Relaxed structures: P-6m2 WN(10-10) on Fm-3m CaSe(100)

2 cells of WN(10-10) on 1 of CaSe(100), with [1-213] along [011]; the film is strained by +4.0% and +2.5% in the plane and −2.1% along its normal. The learned potential PET-MAD placed the film on the substrate, for up to three pairs of terminations. DFT then relaxed up to 6 Å on each side of the interface, with the rest of the substrate held and the rest of the film rigid, and the same atoms of each slab alone.

The interface (7 Ca, 10 N, 7 Se and 10 W atoms), relaxed in r2SCAN+rVV10:
34
Lattice="4.1864 0 0 0 4.1864 0 0 0 44.8" pbc="T T F"
Se 2.094 2.092 7.051
Ca 0.001 4.185 7.163
Ca 2.094 2.093 10.017
Se 4.185 4.186 10.058
Ca 0 0 12.996
Se 2.093 2.093 12.996
Se 0 0 15.956
Ca 2.093 2.093 15.956
Ca 0 0 18.916
Se 2.093 2.093 18.916
Se 4.185 0.003 21.898
Ca 2.092 2.096 21.893
Ca 0.001 0.004 24.867
Se 2.092 2.098 24.862
N 2.075 0.009 27.462
N 4.172 2.102 27.462
W 2.074 2.102 28.046
W 4.169 0.01 28.176
N 3.054 1.126 29.76
N 1.099 3.081 29.76
W 0.989 1.014 30.492
W 3.167 3.192 30.494
N 2.075 0.006 32.13
N 4.169 2.099 32.13
W 4.172 0.009 32.921
W 2.079 2.102 32.921
N 3.127 1.056 34.522
N 1.034 3.149 34.522
W 1.04 1.054 35.366
W 3.134 3.147 35.366
N 2.085 0.006 36.992
N 4.178 2.099 36.992
W 4.175 0.009 37.628
W 2.082 2.102 37.628

The strained slab of P-6m2 WN(10-10) alone (10 N and 10 W atoms), relaxed in r2SCAN+rVV10:
20
Lattice="4.1864 0 0 0 4.1864 0 0 0 24" pbc="T T F"
N 2.078 0.013 6.907
N 4.174 2.104 6.907
W 4.17 0.008 7.567
W 2.075 2.1 7.568
N 3.127 1.056 9.216
N 1.031 3.152 9.217
W 1.032 1.061 9.942
W 3.124 3.153 9.941
N 2.074 0.01 11.585
N 4.167 2.103 11.585
W 4.17 0.013 12.377
W 2.077 2.106 12.377
N 3.126 1.06 13.978
N 1.033 3.153 13.978
W 1.039 1.058 14.822
W 3.132 3.151 14.822
N 2.083 0.01 16.448
N 4.176 2.103 16.448
W 4.174 0.013 17.084
W 2.081 2.106 17.084
